Relaxed point defects in VMoC (P3m1)

Each is one defect in a periodic cell, named by the atoms that it adds and removes. Nearby atoms may have rearranged, and its site needn't be the most stable one. Unless it was free, the lattice is the bulk crystal's, which may come from another functional.

One interstitial C atom (C25Mo24V24), relaxed in r2SCAN with the lattice free:
73
Lattice="0 0 9.1517 8.9218 5.151 0 -8.9218 5.151 0" pbc="T T T"
C -7.433 5.997 1.086
Mo 0.009 1.7 2.287
Mo -4.45 4.274 2.258
Mo -1.485 4.275 2.262
Mo 1.489 4.29 2.258
Mo 4.462 4.275 2.262
Mo -5.954 6.851 2.287
Mo -2.977 6.857 2.262
Mo 0.005 6.858 2.262
Mo 2.972 6.858 2.262
Mo 5.954 6.857 2.262
Mo -1.494 9.425 2.258
Mo 1.489 9.439 2.287
C -2.976 3.423 3.495
C -0.002 3.434 3.503
C 2.979 3.434 3.503
C -4.446 5.993 3.503
C -1.485 5.997 3.486
C 1.489 5.992 3.495
C 4.462 5.997 3.486
C 7.423 5.993 3.503
C -2.969 8.574 3.495
C -0.008 8.563 3.503
C 2.985 8.563 3.503
C -7.433 5.997 3.636
V -1.493 2.567 4.572
V 1.489 2.58 4.583
V -5.931 5.129 4.583
V -2.967 5.138 4.565
V -0.001 5.143 4.565
V 2.978 5.143 4.565
V 5.944 5.138 4.565
V -4.452 7.718 4.572
V -1.488 7.709 4.565
V 1.489 7.705 4.572
V 4.465 7.709 4.565
V -0.014 10.28 4.583
Mo -0.023 1.719 6.809
Mo -4.455 4.277 6.837
Mo -1.492 4.287 6.836
Mo 1.489 4.284 6.837
Mo 4.469 4.287 6.836
Mo -0.002 6.846 6.836
Mo 2.979 6.846 6.836
Mo -5.921 6.87 6.809
Mo -2.963 6.857 6.836
Mo 5.94 6.857 6.836
Mo -1.489 9.428 6.837
Mo 1.489 9.402 6.809
C -7.433 5.997 7.889
C -2.972 3.421 8.073
C -0.012 3.429 8.059
C 2.989 3.429 8.059
C -4.446 6.004 8.059
C -1.485 5.997 8.079
C 1.489 5.997 8.073
C 4.462 5.997 8.079
C 7.423 6.004 8.059
C -2.972 8.572 8.073
C 0.001 8.557 8.059
C 2.976 8.557 8.059
V 1.489 2.549 9.088
V -1.497 2.569 9.14
V -8.908 5.145 9.088
V -5.958 5.145 9.088
V -2.977 5.139 9.141
V 0.003 5.134 9.141
V 2.975 5.134 9.141
V 5.954 5.139 9.141
V -4.448 7.72 9.14
V -1.482 7.717 9.141
V 1.489 7.7 9.14
V 4.459 7.717 9.141
